Relaxed crystal structures

BaLaCuSe3 (Pnma), relaxed in r2SCAN+rVV10:
{"group": "Pnma", "cell": {"a": 11.773, "b": 4.385, "c": 12.194}, "sites": [["Ba", "4c", 0.3137, 0.25, -0.0046], ["La", "4c", 0.487, 0.25, 0.3172], ["Cu", "4c", 0.2441, 0.25, 0.7091], ["Se", "4c", 0.2242, 0.25, 0.2974], ["Se", "4c", 0.3892, 0.25, 0.5596], ["Se", "4c", 0.0483, 0.25, 0.6467]]}
